Relaxed surfaces of HoS (Fm-3m)

Miller indices refer to the conventional cell with roughly a = 5.5 Å. A slab's termination, or an adsorbate's site, needn't be the most stable one. Unless it was free, the lattice is the bulk crystal's, which may come from another functional.

A (100) slab (6 Ho and 6 S atoms), relaxed in r2SCAN:
12
Lattice="3.868 0 0 0 3.868 0 0 0 29.0153" pbc="T T F"
S 1.934 1.934 7.497
Ho 0 0 7.866
S 0 0 10.441
Ho 1.934 1.934 10.371
Ho 0 0 13.086
S 1.934 1.934 13.162
S 0 0 15.853
Ho 1.934 1.934 15.929
Ho 0 0 18.644
S 1.934 1.934 18.574
Ho 1.934 1.934 21.149
S 0 0 21.518
